Relaxed structures: Fd-3m LaRh2(111) on R-3m PtCoO2(0001)

1 cell of LaRh2(111) on 4 of PtCoO2(0001), with [01-1] along [1-210]; the film is strained by +4.4% and +4.4% in the plane and −3.9% along its normal. The learned potential PET-MAD placed the film on the substrate, for up to three pairs of terminations. DFT then relaxed up to 6 Å on each side of the interface, with the rest of the substrate held and the rest of the film rigid, and the same atoms of each slab alone.

The interface (8 Co, 6 La, 16 O, 8 Pt and 12 Rh atoms), relaxed in r2SCAN+rVV10:
50
Lattice="5.6307 0 0 -2.8154 4.8763 0 0 0 38.4" pbc="T T F"
O 1.41 0.813 7.26
O 4.225 0.813 7.26
O 0.002 3.251 7.26
O 2.818 3.251 7.26
Co 0.002 1.625 8.13
Co 2.817 1.625 8.13
Co -1.406 4.063 8.13
Co 1.409 4.063 8.13
O -1.406 2.436 9.126
O 1.409 2.436 9.126
O -2.814 4.874 9.126
O 0.002 4.874 9.126
Pt 1.407 2.437 11.097
Pt 4.223 2.437 11.097
Pt 0 4.875 11.097
Pt 2.815 4.875 11.097
O 2.825 0.005 13.098
O 5.619 0.006 13.097
O 1.407 2.437 13.098
O 4.222 2.426 13.098
Co 1.406 0.815 14.062
Co 4.222 0.812 14.099
Co 0.002 3.249 14.063
Co 2.812 3.249 14.062
O 0.018 1.634 15.048
O 2.796 1.635 15.046
O 1.408 4.042 15.048
O -1.409 4.063 14.955
Pt -1.394 4.051 17.108
Pt -0.043 1.593 17.229
Pt 2.852 1.603 17.233
Pt 1.414 4.12 17.231
Rh 4.226 0.82 19.348
La -1.411 4.079 19.623
Rh 0.028 1.659 21.358
Rh 2.797 1.652 21.357
Rh 1.407 4.045 21.36
La -1.402 4.08 22.904
Rh 1.421 2.446 23.454
La 4.24 0.825 23.907
Rh 1.434 0.826 25.564
Rh 0.015 3.262 25.557
Rh 2.828 3.259 25.557
La 4.239 0.815 27.212
Rh -1.391 4.069 27.732
La 1.423 2.441 27.981
Rh -0.006 0.029 29.766
Rh 2.855 0.027 29.765
Rh -1.388 2.42 29.769
La 1.427 2.464 31.102

The strained slab of Fd-3m LaRh2(111) alone (6 La and 12 Rh atoms), relaxed in r2SCAN+rVV10:
18
Lattice="5.6307 0 0 -2.8154 4.8763 0 0 0 25.6" pbc="T T F"
Rh 4.066 0.7 6.883
La -0.8 4.347 7.094
Rh 0.127 1.696 8.848
Rh 2.93 1.727 8.982
Rh 1.598 4.089 8.99
La -1.353 4.086 10.486
Rh 1.432 2.432 11.02
La 4.277 0.831 11.503
Rh 1.454 0.828 13.146
Rh 0.036 3.264 13.139
Rh 2.848 3.261 13.139
La 4.26 0.817 14.794
Rh -1.37 4.071 15.314
La 1.444 2.443 15.563
Rh 0.015 0.03 17.348
Rh 2.876 0.029 17.347
Rh -1.367 2.422 17.351
La 1.448 2.465 18.684

The interface (8 Co, 6 La, 16 O, 8 Pt and 12 Rh atoms), relaxed in r2SCAN+rVV10:
50
Lattice="5.6307 0 0 -2.8154 4.8763 0 0 0 36" pbc="T T F"
O 1.41 0.813 6.516
O 4.225 0.813 6.516
O 0.002 3.251 6.516
O 2.818 3.251 6.516
Co 0.002 1.625 7.386
Co 2.817 1.625 7.386
Co -1.406 4.063 7.386
Co 1.409 4.063 7.386
O -1.406 2.436 8.383
O 1.409 2.436 8.383
O -2.814 4.874 8.383
O 0.002 4.874 8.383
Pt 1.407 2.437 10.353
Pt 4.223 2.437 10.353
Pt 0 4.875 10.353
Pt 2.815 4.875 10.353
O 1.405 2.424 12.357
O 4.221 2.428 12.351
O -0.006 4.862 12.356
O 2.817 4.863 12.356
Co 1.405 0.794 13.327
Co 4.221 0.796 13.316
Co -0.004 3.238 13.327
Co 2.815 3.238 13.325
O -0.023 1.609 14.266
O 2.834 1.611 14.266
O -1.412 4.031 14.303
O 1.406 4.056 14.294
Pt 0.054 1.587 16.362
Pt 2.753 1.586 16.361
Pt -1.43 3.987 16.427
Pt 1.385 3.969 16.456
Rh 1.415 0.755 18.471
La 4.23 0.939 18.827
Rh 0.051 3.331 18.834
Rh 2.774 3.333 18.851
La 1.413 0.702 20.994
Rh 4.219 2.413 21.188
La 1.409 3.82 21.824
Rh 0.001 1.466 23.394
Rh 2.827 1.457 23.4
Rh -1.403 3.903 23.394
La 1.409 3.892 25.07
Rh 1.41 0.645 25.514
La 4.224 2.267 25.989
Rh 2.857 4.719 27.649
Rh 1.41 2.239 27.654
Rh -0.037 4.722 27.653
La 4.228 2.264 29.32
Rh 1.414 3.91 29.606

The strained slab of Fd-3m LaRh2(111) alone (6 La and 12 Rh atoms), relaxed in r2SCAN+rVV10:
18
Lattice="5.6307 0 0 -2.8154 4.8763 0 0 0 25.6" pbc="T T F"
La 0.483 0.88 6.848
Rh 4.049 0.382 8.284
Rh -0.12 2.911 8.285
Rh 2.679 2.867 8.388
La 1.399 0.348 9.974
Rh 4.181 1.993 10.389
La 1.413 3.59 10.929
Rh 2.825 1.145 12.517
Rh -0.002 1.155 12.51
Rh -1.405 3.592 12.511
La 1.407 3.581 14.187
Rh 1.408 0.334 14.631
La 4.221 1.956 15.106
Rh 1.407 1.928 16.771
Rh -0.039 4.411 16.77
Rh 2.855 4.408 16.766
La 4.225 1.953 18.436
Rh 1.412 3.599 18.723
